Relaxed surfaces of Ca2Mg12Pt7 (P-6)

Miller indices refer to the conventional cell with roughly a = 10.7 Å, c = 4.1 Å. A slab's termination, or an adsorbate's site, needn't be the most stable one. Unless it was free, the lattice is the bulk crystal's, which may come from another functional.

A (10-10) slab (4 Ca, 24 Mg and 14 Pt atoms), relaxed in r2SCAN with the first 20 atoms held:
42
Lattice="4.0893 0 0 0 10.7346 0 0 0 32.2047" pbc="T T F"
Ca 0 5.367 11.784
Mg 2.045 8.181 12.289
Pt 0 9.861 12.501
Mg 0 1.749 12.718
Mg 2.045 3.523 13.969
Pt 2.045 6.237 14.114
Mg 0 7.986 14.451
Ca 2.045 0 14.883
Pt 0 2.5 15.317
Mg 0 5.156 15.398
Mg 2.045 7.027 16.806
Pt 0 9.109 16.831
Mg 2.045 3.52 17.132
Mg 0 1 17.48
Pt 0 5.367 17.982
Mg 2.045 9.764 18.391
Mg 0 7.71 19.09
Pt 2.045 1.583 19.162
Mg 0 3.236 19.457
Mg 2.045 5.556 20.006
Mg 2.045 1.668 7.645
Pt 0 3.588 7.637
Mg 2.045 9.2 8.04
Mg 0 6.294 8.118
Pt 0 0.087 8.641
Mg 2.045 4.4 9.078
Pt 2.045 7.019 9.705
Mg 0 2.381 9.858
Mg 0 8.634 10.137
Mg 2.045 0.226 10.769
Pt 2.045 2.929 11.4
Pt 2.045 8.283 20.658
Ca 0 10.713 21.132
Mg 2.045 2.74 21.626
Pt 0 4.441 21.879
Mg 0 7.111 21.913
Mg 2.045 8.821 23.298
Pt 2.045 0.75 23.46
Mg 0 2.439 23.736
Ca 2.045 5.483 23.896
Pt 0 7.654 24.429
Mg 0 10.351 24.786

A (10-10) slab (4 Ca, 24 Mg and 14 Pt atoms), relaxed in r2SCAN with the first 20 atoms held:
42
Lattice="4.0893 0 0 0 10.7346 0 0 0 32.3624" pbc="T T F"
Mg 2.045 4.397 11.933
Mg 0 2.343 12.631
Pt 2.045 6.95 12.703
Mg 0 8.603 12.998
Mg 2.045 0.188 13.547
Pt 2.045 2.914 14.21
Ca 0 5.367 14.622
Mg 2.045 8.181 15.126
Pt 0 9.861 15.338
Mg 0 1.749 15.556
Mg 2.045 3.523 16.806
Pt 2.045 6.237 16.952
Mg 0 7.986 17.288
Ca 2.045 0 17.72
Pt 0 2.5 18.155
Mg 0 5.156 18.236
Mg 2.045 7.027 19.644
Pt 0 9.109 19.668
Mg 2.045 3.52 19.97
Mg 0 1 20.317
Mg 2.045 8.809 7.493
Pt 2.045 0.817 7.784
Mg 0 2.499 7.98
Ca 2.045 5.495 8.668
Pt 0 7.821 8.875
Mg 0 10.45 8.927
Mg 2.045 1.62 10.329
Pt 0 3.782 10.302
Mg 2.045 8.859 10.661
Mg 0 6.382 11.072
Pt 0 10.731 11.525
Pt 0 5.378 20.813
Mg 2.045 9.763 21.209
Mg 0 7.729 21.939
Pt 2.045 1.558 22.119
Mg 0 3.213 22.287
Mg 2.045 5.64 22.771
Pt 2.045 8.361 23.512
Ca 0 10.663 23.74
Pt 0 4.729 24.337
Mg 2.045 3.088 24.504
Mg 0 7.289 24.873

A (11-20) slab (4 Ca, 24 Mg and 14 Pt atoms), relaxed in r2SCAN with the first 16 atoms held:
42
Lattice="4.0893 0 0 0 18.5929 0 0 0 25.9662" pbc="T T F"
Mg 0 0.934 11.128
Mg 2.045 14.319 11.218
Pt 2.045 7.378 11.294
Mg 0 5.696 11.877
Pt 2.045 11.627 12.007
Mg 2.045 17.519 12.689
Ca 2.045 3.099 12.877
Ca 0 9.296 12.877
Pt 0 15.494 12.877
Mg 0 12.911 13.089
Pt 0 0.717 13.751
Mg 2.045 6.607 13.847
Pt 0 5.047 14.503
Mg 2.045 11.481 14.721
Mg 2.045 14.645 14.725
Mg 0 16.969 15.009
Ca 2.045 12.452 7.893
Pt 0 10.252 8.466
Mg 2.045 15.894 8.457
Pt 0 14.328 9.168
Mg 2.045 2.133 9.288
Mg 0 7.726 9.573
Mg 2.045 5.113 9.8
Mg 2.045 9.796 10.039
Pt 2.045 18.165 10.041
Pt 0 3.485 10.386
Mg 0 11.975 10.368
Mg 0 16.612 10.513
Mg 2.045 0.499 15.394
Pt 2.045 8.921 15.495
Mg 0 2.653 15.65
Pt 0 12.897 15.669
Mg 0 7.326 15.84
Mg 2.045 4.894 16.565
Mg 0 10.33 16.556
Pt 2.045 16.692 16.679
Mg 0 15.016 17.268
Pt 2.045 2.262 17.387
Pt 0 6.03 18.031
Mg 2.045 7.718 17.965
Ca 0 18.587 17.986
Mg 0 3.466 18.608

A (0001) slab (6 Ca, 36 Mg and 21 Pt atoms), relaxed in r2SCAN with the first 21 atoms held:
63
Lattice="10.7346 0 0 -5.3673 9.2964 0 0 0 25.2432" pbc="T T F"
Pt 2.453 0.412 11.599
Mg 5.179 1.074 11.599
Pt 9.152 1.918 11.599
Mg 0.97 2.689 11.599
Mg 7.215 3.948 11.599
Mg 3.708 4.274 11.599
Ca 0 6.198 11.599
Pt 4.497 6.966 11.599
Mg -3.523 7.112 11.599
Mg 2.553 8.792 11.599
Ca 0 0 13.644
Mg 7.499 1.624 13.644
Mg 3.024 1.99 13.644
Pt 5.367 3.099 13.644
Mg -1 3.601 13.644
Pt 1.626 4.25 13.644
Mg 5.579 5.682 13.644
Pt -2.5 5.763 13.644
Mg 2.749 6.63 13.644
Mg -1.749 8.362 13.644
Pt 0.874 8.58 13.644
Mg 0.919 2.553 7.412
Mg -3.616 7.224 7.412
Mg 2.697 8.816 7.412
Pt 2.535 0.45 7.544
Pt 9.078 1.97 7.544
Pt 4.489 6.877 7.544
Mg 5.14 1.047 7.761
Mg 7.257 3.928 7.761
Mg 3.704 4.321 7.761
Ca 0 6.198 7.803
Pt 1.571 4.243 9.422
Pt -2.479 5.814 9.422
Pt 0.907 8.536 9.422
Ca 0 0 9.481
Pt 5.367 3.099 9.535
Mg -1.01 3.567 9.547
Mg 2.783 6.638 9.547
Mg -1.773 8.388 9.547
Mg 7.524 1.569 9.561
Mg 2.964 1.996 9.561
Mg 5.614 5.731 9.561
Mg 5.143 0.607 15.655
Mg 0.955 2.663 15.725
Mg 7.638 4.15 15.655
Mg 3.321 4.539 15.655
Mg -3.538 7.137 15.725
Mg 2.583 8.792 15.725
Ca 0 6.198 15.767
Pt 2.475 0.418 15.864
Pt 9.135 1.935 15.864
Pt 4.492 6.944 15.864
Pt 5.367 3.099 16.319
Ca 0 0 17.464
Mg 7.127 1.766 17.685
Mg 3.333 2.242 17.685
Pt 1.607 4.261 17.673
Mg 5.642 5.289 17.685
Pt -2.481 5.774 17.673
Pt 0.874 8.558 17.673
Mg -0.938 3.66 17.84
Mg 2.666 6.654 17.84
Mg -1.728 8.279 17.84

A (12-31) slab (8 Ca, 48 Mg and 28 Pt atoms), relaxed in r2SCAN with the first 42 atoms held:
84
Lattice="11.4871 0 0 -2.1042 13.3301 0 0 0 24.6042" pbc="T T F"
Pt 7.288 0.647 10.175
Pt 7.927 6.269 10.322
Mg 3.09 5.736 10.375
Pt 4.431 8.026 10.426
Pt 0.575 10.134 10.366
Mg 7.023 3.536 10.488
Mg -1.106 7.759 10.588
Ca 3.639 11.169 10.767
Mg 9.585 1.735 10.938
Mg 9.919 4.697 10.85
Mg 4.837 1.164 10.982
Mg 0.347 12.705 10.986
Mg 9.581 10.756 11.083
Mg 6.936 12.139 11.107
Ca 1.456 2.739 11.211
Mg 7.104 8.881 11.225
Mg 1.977 8.244 11.544
Pt 4.476 3.769 11.639
Pt 0.704 5.85 11.561
Mg 5.737 6.094 11.699
Pt 9.298 13.296 11.764
Pt 8.744 3.385 12.84
Mg 4.546 8.475 13.04
Pt 9.383 9.008 12.987
Pt 2.031 12.873 13.031
Pt 5.887 10.765 13.091
Mg 8.479 6.275 13.153
Mg 0.35 10.498 13.253
Ca 7.199 0.578 13.432
Mg -0.112 7.435 13.515
Mg 6.293 3.903 13.647
Mg -0.446 4.474 13.603
Mg 1.654 0.164 13.748
Mg 3.907 2.114 13.651
Mg 10.496 1.547 13.772
Ca 2.911 5.477 13.876
Mg 8.56 11.62 13.89
Pt 2.16 8.589 14.226
Mg 3.433 10.982 14.209
Pt 5.931 6.508 14.304
Pt 1.371 2.705 14.429
Mg 7.193 8.833 14.364
Mg 1.655 2.977 7.661
Pt 6.578 3.652 7.912
Pt 2.993 5.339 7.873
Pt 3.691 11.221 7.876
Pt -0.925 7.338 8.001
Mg 5.559 0.741 8.059
Mg 8.517 2.012 8.133
Mg 8.933 5.045 8.069
Ca 2.156 8.425 8.232
Mg 6.015 12.3 8.246
Mg -1.127 9.912 8.276
Mg 1.263 11.858 8.347
Mg 8.13 8.037 8.365
Mg 5.484 9.439 8.486
Mg 5.613 6.073 8.651
Ca 0.04 0.069 8.761
Pt 10.775 3.062 8.926
Mg 0.563 5.436 8.852
Pt 2.981 1.044 8.985
Mg 4.257 3.362 8.977
Pt 7.853 10.57 9.084
Pt 10.201 6.106 15.493
Pt -0.691 11.743 15.626
Pt 5.629 2.262 15.657
Mg 9.863 9.081 15.697
Mg 6.02 11.214 15.724
Pt 9.44 0.198 15.772
Mg 1.923 13.181 15.781
Ca 8.644 3.233 15.857
Mg 0.492 0.92 16.318
Mg 5.388 4.813 16.34
Mg 7.821 6.745 16.345
Mg 0.986 7.222 16.28
Mg 1.326 10.246 16.281
Mg 0.532 4.354 16.401
Ca 4.389 8.237 16.44
Mg 3.169 2.898 16.457
Pt 2.901 5.517 16.744
Pt 3.633 11.357 16.748
Mg 6.986 0.366 16.88
Pt 7.405 9.286 16.851
Mg 8.64 11.586 17.107

A (21-30) slab (6 Ca, 36 Mg and 21 Pt atoms), relaxed in r2SCAN with the first 27 atoms held:
63
Lattice="4.0893 0 0 0 28.4011 0 0 0 28.1014" pbc="T T F"
Pt 2.045 20.71 11.781
Pt 0 2.928 12.165
Mg 0 7.132 12.224
Ca 0 18.258 12.195
Mg 0 0.234 12.411
Mg 2.045 15.434 12.639
Mg 2.045 9.142 13.041
Pt 0 13.777 12.989
Mg 0 21.767 13.086
Pt 0 24.344 13.366
Mg 0 11.228 13.641
Mg 2.045 26.367 13.564
Pt 2.045 6.53 13.792
Mg 0 4.768 14.046
Mg 2.045 20.055 14.418
Ca 2.045 2.029 14.537
Pt 2.045 17.39 14.526
Mg 0 15.732 14.788
Pt 0 27.925 14.945
Mg 2.045 13.36 15.029
Mg 2.045 23.161 15.02
Pt 2.045 10.567 15.295
Ca 0 8.115 15.709
Pt 0 21.185 15.679
Mg 0 25.389 15.738
Mg 0 18.491 15.925
Mg 2.045 5.291 16.153
Ca 2.045 22.339 7.892
Pt 0 20.079 8.035
Mg 0 17.387 8.627
Mg 2.045 25.602 9.098
Mg 2.045 19.32 9.482
Pt 0 23.934 9.501
Pt 2.045 16.735 10.234
Mg 0 21.395 10.236
Mg 0 15.043 10.537
Mg 2.045 1.775 10.839
Pt 2.045 27.517 11.089
Ca 2.045 12.094 11.309
Mg 0 25.901 11.258
Pt 0 9.814 11.531
Mg 2.045 23.516 11.52
Mg 2.045 4.603 11.887
Pt 0 3.601 16.48
Mg 2.045 27.397 16.519
Mg 0 11.613 16.564
Pt 0 14.196 16.952
Mg 2.045 15.922 16.956
Mg 0 1.044 17.187
Pt 2.045 24.793 17.32
Mg 0 23.037 17.584
Mg 2.045 9.959 17.962
Mg 0 5.619 18.223
Pt 2.045 7.269 18.188
Mg 2.045 13.009 18.415
Mg 2.045 3.072 18.477
Pt 2.045 0.33 18.82
Ca 0 26.404 18.97
Pt 0 11.19 19.062
Mg 0 8.46 19.462
Pt 0 3.916 20.11
Mg 0 1.291 20.245
Mg 2.045 5.589 20.366

A (12-30) slab (6 Ca, 36 Mg and 21 Pt atoms), relaxed in r2SCAN with the first 25 atoms held:
63
Lattice="4.0893 0 0 0 28.4011 0 0 0 26.5955" pbc="T T F"
Mg 0 23.876 11.583
Mg 0 16.562 11.756
Mg 0 8.76 11.89
Mg 0 11.744 11.921
Ca 0 20.286 12.058
Mg 0 4.152 12.497
Mg 2.045 1.992 12.713
Mg 0 28.224 12.701
Mg 2.045 25.888 12.861
Mg 2.045 6.647 12.993
Ca 2.045 14.201 13.229
Mg 2.045 17.829 13.519
Mg 2.045 22.78 13.456
Mg 2.045 10.067 13.833
Pt 0 24.298 14.206
Pt 2.045 4.152 14.277
Pt 0 8.115 14.401
Pt 2.045 28.247 14.38
Pt 0 12.027 14.537
Pt 0 16.42 14.458
Pt 2.045 20.346 14.545
Mg 0 5.618 15.097
Mg 0 26.705 15.27
Mg 0 18.903 15.404
Mg 0 21.888 15.435
Pt 0 20.214 7.62
Mg 0 22.389 8.983
Mg 0 18.108 9.11
Mg 2.045 20.238 9.141
Mg 2.045 15.566 9.812
Mg 2.045 25.101 9.774
Mg 2.045 12.562 9.895
Ca 2.045 4.095 9.999
Mg 2.045 7.644 9.977
Mg 2.045 28.347 10.359
Pt 0 14.095 10.727
Pt 2.045 22.494 10.698
Pt 2.045 18.042 10.81
Pt 0 26.452 10.83
Pt 0 6.248 10.939
Pt 0 1.892 10.998
Pt 2.045 10.186 11.114
Ca 0 2.046 15.627
Mg 0 14.291 16.041
Mg 0 9.956 16.22
Mg 2.045 12.124 16.195
Mg 2.045 7.643 16.396
Mg 2.045 16.672 16.536
Ca 2.045 24.598 16.612
Mg 2.045 4.573 16.996
Mg 2.045 27.98 17.082
Mg 2.045 19.744 17.336
Pt 0 6.124 17.626
Pt 2.045 14.234 17.825
Pt 0 18.08 17.778
Pt 0 26.513 17.809
Pt 2.045 10.015 17.916
Pt 2.045 2.103 18.058
Mg 0 8.499 18.826
Ca 0 12.124 18.841
Mg 0 15.647 18.804
Mg 0 0.63 18.939
Mg 0 3.68 18.87

A (41-50) slab (12 Ca, 72 Mg and 42 Pt atoms), relaxed in r2SCAN with the first 71 atoms held:
126
Lattice="4.0893 0 0 0 49.1921 0 0 0 31.1178" pbc="T T F"
Mg 0 6.552 11.999
Mg 0 20.945 11.958
Mg 2.045 40.112 11.96
Mg 2.045 46.482 12.016
Mg 0 31.456 12.914
Mg 2.045 43.1 12.999
Mg 2.045 8.425 13.094
Mg 0 38.349 13.227
Pt 0 41.051 13.368
Mg 0 3.952 13.465
Pt 2.045 5.733 13.464
Pt 2.045 20.055 13.5
Ca 2.045 1.171 13.56
Mg 2.045 14.71 13.596
Ca 0 17.569 13.56
Mg 2.045 22.857 13.636
Pt 0 33.966 13.56
Pt 0 47.826 13.605
Pt 0 13.021 13.705
Mg 0 25.239 13.737
Pt 2.045 26.918 13.714
Mg 0 10.404 13.987
Mg 2.045 29.571 13.988
Mg 2.045 35.941 14.044
Mg 0 45.203 14.028
Mg 0 20.914 14.943
Mg 2.045 32.559 15.027
Mg 2.045 47.076 15.123
Mg 0 27.808 15.256
Pt 0 30.51 15.397
Pt 2.045 9.514 15.529
Mg 0 42.603 15.493
Pt 2.045 44.384 15.493
Mg 2.045 4.169 15.625
Ca 0 7.027 15.588
Pt 0 23.425 15.588
Pt 0 37.285 15.634
Ca 2.045 39.822 15.588
Pt 0 2.479 15.734
Mg 2.045 12.316 15.664
Pt 2.045 16.377 15.742
Mg 0 14.698 15.766
Mg 2.045 19.029 16.017
Mg 0 49.055 16.016
Mg 2.045 25.399 16.073
Mg 0 34.662 16.056
Mg 0 10.373 16.971
Mg 2.045 22.018 17.056
Mg 2.045 36.535 17.152
Mg 0 17.267 17.284
Pt 0 19.969 17.426
Mg 0 32.062 17.522
Pt 2.045 33.843 17.522
Pt 0 12.884 17.617
Ca 2.045 29.281 17.617
Ca 0 45.678 17.617
Pt 2.045 48.165 17.558
Mg 2.045 1.775 17.693
Pt 0 26.744 17.663
Mg 2.045 42.82 17.653
Mg 0 4.157 17.794
Pt 2.045 5.836 17.771
Pt 0 41.13 17.762
Mg 2.045 8.488 18.046
Mg 0 38.514 18.044
Mg 2.045 14.858 18.102
Mg 0 24.121 18.085
Mg 0 49.024 19
Mg 2.045 11.476 19.084
Mg 2.045 25.994 19.18
Mg 0 6.726 19.313
Mg 2.045 46.105 7.562
Mg 0 41.875 7.903
Pt 0 44.495 7.968
Pt 2.045 41.05 9.433
Mg 2.045 35.503 9.512
Ca 0 38.752 9.657
Mg 2.045 43.864 9.661
Mg 0 46.331 9.726
Pt 2.045 47.938 9.709
Mg 2.045 1.425 9.865
Mg 0 31.306 9.932
Pt 0 33.921 9.983
Mg 0 41.958 10.866
Mg 0 48.861 11.175
Pt 0 2.331 11.342
Mg 2.045 4.069 11.303
Mg 2.045 25.106 11.527
Pt 2.045 30.53 11.475
Pt 2.045 37.454 11.562
Pt 0 44.46 11.563
Pt 0 9.335 11.702
Ca 0 28.224 11.738
Mg 2.045 33.339 11.699
Mg 0 35.804 11.706
Ca 2.045 11.627 11.843
Pt 0 23.522 11.89
Ca 2.045 18.565 19.441
Pt 2.045 23.262 19.42
Ca 0 35.228 19.419
Pt 0 9.41 19.537
Mg 0 21.581 19.534
Pt 0 2.352 19.637
Pt 2.045 37.547 19.579
Mg 2.045 40.304 19.642
Pt 0 16.246 19.69
Mg 0 42.843 19.767
Pt 2.045 44.464 19.957
Mg 2.045 4.346 20.141
Mg 0 13.639 20.108
Mg 2.045 47.144 20.115
Mg 2.045 0.965 21.109
Mg 0 38.276 21.123
Mg 2.045 15.521 21.214
Pt 2.045 12.775 21.43
Pt 0 40.889 21.393
Mg 0 45.433 21.424
Pt 0 48.151 21.418
Ca 2.045 8.033 21.493
Mg 0 11.096 21.582
Pt 0 5.696 21.718
Mg 2.045 42.5 21.9
Mg 0 3.092 22.147
Mg 2.045 4.968 23.246
Mg 0 0.51 23.544
Pt 2.045 2.211 23.469

A (10-11) slab (6 Ca, 36 Mg and 21 Pt atoms), relaxed in r2SCAN with the first 25 atoms held:
63
Lattice="10.7346 0 0 5.3673 10.1561 0 0 0 26.1182" pbc="T T F"
Mg 14.443 8.029 11.122
Mg 3.618 2.438 11.347
Pt 6.241 2.637 11.26
Mg 7.215 7.73 11.253
Mg 11.705 6.578 11.76
Mg 8.116 0.852 12.045
Pt 9.152 5.872 12.07
Pt 2.868 0.059 12.394
Mg 5.179 5.1 12.41
Mg 5.579 10.141 12.426
Pt 2.453 4.493 12.677
Mg 7.921 3.655 13.046
Pt 12.361 8.83 13.003
Mg 9.735 8.235 13.265
Pt 5.367 7.776 13.467
Mg 1.844 2.116 13.722
Pt 9.865 1.983 13.781
Mg 13.759 6.761 13.913
Ca 5.367 1.28 14.091
Mg 7.499 6.426 14.061
Ca 10.735 4.94 14.714
Mg 14.443 9.675 14.865
Pt 6.241 4.283 15.003
Mg 7.215 9.377 14.996
Mg 3.618 4.084 15.091
Mg 3.503 0.655 7.68
Mg 7.349 6.136 7.83
Pt 6.025 1.005 7.958
Mg 11.778 4.835 8.01
Mg 13.243 9.37 8.335
Pt 9.212 4.33 8.403
Mg 5.498 8.441 8.611
Mg 5.169 3.384 8.81
Pt 8.094 8.53 8.811
Pt 2.526 2.82 8.973
Mg 8.027 2.073 9.151
Pt 12.383 7.134 9.341
Mg 9.815 6.642 9.46
Pt 5.459 6.075 9.752
Pt 9.761 0.226 10.013
Mg 1.694 0.509 9.952
Mg 3.079 5.125 10.12
Mg 7.568 4.731 10.358
Ca 10.66 9.807 10.367
Ca 10.739 3.315 10.908
Mg 11.702 8.202 15.504
Mg 8.16 2.479 15.722
Pt 9.079 7.556 15.974
Pt 3.002 1.74 16.13
Mg 5.108 6.766 16.052
Mg 11.084 1.611 16.184
Pt 13.143 6.126 16.452
Pt 7.022 0.319 16.769
Mg 7.935 5.258 16.803
Pt 5.193 9.349 17.024
Mg 9.818 9.869 17.037
Pt 9.909 3.61 17.438
Ca 5.479 2.79 17.474
Mg 12.603 3.719 17.513
Mg 7.337 8.234 17.834
Mg 13.698 8.314 17.776
Ca 10.696 6.383 18.115
Mg 9.081 1.145 18.251

A (11-21) slab (8 Ca, 48 Mg and 28 Pt atoms), relaxed in r2SCAN with the first 32 atoms held:
84
Lattice="11.4871 0 0 -3.56 10.9215 0 0 0 28.0707" pbc="T T F"
Mg 6.293 2.54 11.783
Mg -0.446 3.105 11.88
Mg 8.479 4.961 11.882
Pt 1.371 1.188 12.249
Mg 4.546 7.122 12.31
Ca 2.911 4.011 12.389
Pt -2.104 7.652 12.389
Mg -0.112 5.998 12.517
Pt 5.887 9.331 12.919
Mg 0.35 9.032 13.01
Pt 5.931 4.906 13.056
Pt 5.591 0.468 13.375
Pt 2.16 6.943 13.488
Mg 7.193 7.146 13.681
Mg -2.927 9.965 13.901
Ca 8.655 1.374 14.016
Pt -1.288 4.241 14.127
Mg 3.433 9.269 14.055
Mg 3.109 0.895 14.222
Mg 0.465 2.231 14.582
Mg 5.362 2.81 14.603
Mg 7.748 4.546 15.036
Mg 1.01 5.11 15.133
Mg -1.552 6.966 15.135
Pt 2.826 3.193 15.502
Ca 4.367 6.017 15.642
Mg 6.002 9.127 15.563
Pt -0.649 9.657 15.642
Mg 1.343 8.004 15.77
Pt 10.902 0.415 16.171
Mg 5.366 0.116 16.263
Pt 7.387 6.912 16.309
Mg 8.043 7.584 7.821
Ca 2.251 8.526 7.843
Pt 7.246 0.155 8.002
Mg -1.238 9.701 8.012
Mg 5.459 9.141 8.154
Mg 4.78 0.69 8.531
Mg 9.632 1.053 8.524
Mg 7.011 2.886 8.81
Pt 7.821 9.996 8.927
Mg 3.073 5.073 8.989
Mg 10.062 4.042 9.112
Ca 1.497 2.003 9.39
Pt 8.041 5.566 9.355
Pt 4.299 7.342 9.657
Pt 4.415 2.914 9.844
Mg -1.103 6.996 9.88
Pt 0.482 9.385 9.959
Pt 0.747 4.9 10.249
Mg 5.689 5.182 10.35
Pt 8.797 2.274 10.749
Mg 7.087 7.952 10.681
Mg 1.924 7.283 10.817
Ca 3.628 10.324 10.791
Mg -1.947 9.803 10.942
Mg 10.481 0.213 11.266
Mg 3.922 0.778 11.358
Pt 7.067 2.453 16.553
Pt 3.602 8.93 16.838
Mg -2.846 9.118 16.926
Mg 2.089 1.049 17.126
Mg 8.47 0.326 17.294
Ca 10.083 3.386 17.293
Pt 0.149 6.322 17.332
Mg 4.595 2.924 17.392
Mg 1.838 4.281 17.856
Mg 6.792 4.828 17.889
Mg -0.152 9.044 18.264
Mg 2.452 7.071 18.428
Mg 9.265 6.513 18.499
Pt 4.264 5.2 18.644
Mg 11.065 0.126 18.824
Pt 4.39 0.762 18.839
Ca 5.839 8.038 18.842
Mg 2.816 10.055 19.18
Mg 6.947 2.109 19.315
Pt 1.024 2.252 19.306
Pt -2.593 8.937 19.455
Pt 8.567 4.224 19.613
Pt 8.687 0.146 19.853
Mg 3.482 3.014 20.045
Mg 2.267 0.151 20.238
Mg 10.116 2.359 20.442

A (20-21) slab (8 Ca, 48 Mg and 28 Pt atoms), relaxed in r2SCAN with the first 32 atoms held:
84
Lattice="10.7346 0 0 5.3673 12.3819 0 0 0 27.3011" pbc="T T F"
Mg 12.578 5.112 11.561
Pt 9.865 5.003 11.657
Ca 10.735 8.103 11.653
Pt 6.993 1.613 11.916
Pt 9.152 10.894 11.921
Pt 6.241 7.565 12.126
Ca 5.367 4.426 12.165
Mg 4.367 1.126 12.345
Mg 3.618 7.402 12.27
Mg 5.179 10.26 12.478
Pt 10.735 0.749 12.676
Pt 13.187 9.763 12.916
Mg 9.075 2.982 13.435
Mg 8.116 6.101 13.414
Mg 13.759 12.299 13.408
Mg 7.921 9.075 13.521
Mg 1.847 2.737 13.65
Mg 7.499 12.023 13.651
Mg 10.946 5.39 14.04
Pt 2.868 5.45 13.987
Mg 6.337 1.792 14.482
Mg 12.578 7.813 14.631
Pt 9.865 7.704 14.727
Ca 10.735 10.804 14.723
Pt 3.784 1.213 14.991
Pt 6.993 4.314 14.986
Ca 5.367 7.127 15.235
Pt 6.241 10.266 15.197
Mg 14.353 10.103 15.34
Mg 4.367 3.827 15.415
Mg 10.546 0.579 15.549
Pt 10.735 3.45 15.747
Mg 7.347 9.761 7.849
Mg 5.407 12.278 7.921
Pt 8.04 12.299 8.143
Mg 11.778 8.811 8.324
Mg 1.802 2.315 8.437
Pt 9.928 2.282 8.652
Ca 10.674 5.452 8.802
Pt 9.273 8.196 8.953
Pt 12.386 11.384 8.96
Ca 5.326 1.713 9.191
Mg 3.56 4.808 9.21
Mg 9.838 10.807 9.262
Pt 6.103 4.787 9.397
Mg 5.126 7.486 9.573
Pt 5.434 10.346 9.665
Pt 13.13 7.074 9.849
Mg 8.133 3.379 10.271
Mg 13.771 9.629 10.276
Mg 9.067 0.312 10.378
Mg 7.901 6.382 10.374
Mg 7.569 9.276 10.649
Mg 7.206 12.377 10.62
Pt 2.888 2.759 10.829
Mg 10.966 2.687 10.952
Mg 11.71 11.464 11.429
Pt 7.825 0.039 16.072
Mg 8.354 2.605 16.441
Mg 8.936 5.685 16.391
Mg 8.163 8.789 16.435
Mg 12.592 5.428 16.642
Mg 7.95 11.772 16.587
Mg 2.142 2.345 16.744
Pt 13.703 8.167 17.046
Mg 11.046 8.049 17.144
Mg 6.266 4.429 17.592
Ca 5.412 1.091 17.723
Pt 9.848 10.362 17.84
Mg 12.531 10.453 17.804
Pt 7.017 6.993 18.019
Ca 5.479 9.779 18.041
Pt 3.664 4.031 18.136
Pt 0.959 0.574 18.335
Mg 9.074 0.49 18.456
Mg 10.42 3.268 18.474
Mg 4.473 6.553 18.513
Pt 10.398 5.989 18.575
Pt 7.786 2.742 18.923
Mg 9.022 8.235 19.281
Mg 8.203 11.497 19.51
Mg 12.62 5.333 19.607
Mg 2.494 2.227 19.677
Mg 8.194 5.223 19.655

A (21-31) slab (8 Ca, 48 Mg and 28 Pt atoms), relaxed in r2SCAN with the first 36 atoms held:
84
Lattice="11.4871 0 0 2.1042 13.3301 0 0 0 25.3827" pbc="T T F"
Pt 8.661 8.694 10.752
Ca 8.576 5.477 10.873
Mg 6.922 10.683 10.895
Pt 10.616 12.69 10.85
Mg 10.966 0.483 11.037
Mg 8.397 1.985 11.227
Pt 10.783 3.174 11.308
Ca 12.863 10.377 11.317
Mg 5.75 3.318 11.549
Pt 1.288 7.124 11.475
Mg 5.838 0.181 11.683
Mg 3.008 4.776 11.69
Pt 3.56 1.947 11.761
Pt 5.556 5.934 11.892
Mg 3.739 7.945 11.97
Mg 9.567 10.744 12.277
Mg 10.477 7.917 12.543
Mg 11.599 5.171 12.84
Mg 4.669 10.639 12.847
Pt 2.985 12.687 12.959
Mg 1.106 2.253 13.244
Pt 7.205 11.432 13.417
Pt 7.056 2.099 13.515
Ca 7.12 8.216 13.538
Mg 3.362 0.091 13.56
Mg 9.51 3.221 13.702
Mg 6.941 4.724 13.892
Pt 9.327 5.913 13.973
Ca 11.408 13.116 13.982
Pt 11.319 9.862 14.14
Mg 4.294 6.057 14.214
Mg 4.383 2.92 14.348
Pt 2.104 4.686 14.426
Mg 1.552 7.515 14.355
Pt 4.1 8.673 14.557
Mg 2.283 10.683 14.635
Mg 7.496 5.169 7.483
Mg 5.073 13.27 7.542
Pt 5.887 7.346 7.773
Mg 6.063 10.126 8.105
Mg 8.371 7.921 8.17
Pt 9.894 5.79 8.348
Ca 10.025 2.815 8.411
Mg 3.002 11.087 8.377
Pt 12.147 9.953 8.545
Mg 11.932 12.517 8.547
Pt 0.663 0.374 8.671
Mg 7.095 0.594 8.802
Ca 2.863 7.636 8.771
Pt 2.87 4.38 9.085
Pt 7.005 12.555 9.09
Mg 4.5 2.084 9.183
Pt 7.052 3.188 9.226
Mg 9.489 10.794 9.203
Mg 5.253 5.236 9.285
Mg 10.972 7.919 9.604
Mg 11.991 5.171 9.804
Mg 1.574 2.393 10.067
Mg 6.157 7.899 10.23
Pt 4.426 9.933 10.275
Mg 4.614 12.83 10.588
Mg 5.984 0.158 14.878
Mg 9.011 10.704 15.294
Mg 1.171 0.051 15.534
Pt 10.927 2.137 15.612
Mg 10.138 7.927 15.584
Mg 11.2 4.924 15.823
Pt 3.728 0.81 16.15
Ca 5.595 10.908 16.099
Pt 5.57 4.842 16.191
Mg 1.881 2.751 16.283
Mg 7.97 6.037 16.323
Pt 7.718 8.686 16.346
Ca 7.913 2.444 16.393
Mg 5.464 7.462 16.584
Pt 10.022 12.762 16.59
Mg 2.922 5.65 16.8
Pt 12.288 7.22 16.84
Mg 11.643 10.466 16.797
Mg 2.779 8.837 16.971
Pt 2.596 11.422 17.099
Mg 10.329 0.166 17.306
Mg 4.645 2.844 17.53
Mg 7.768 13.218 17.768
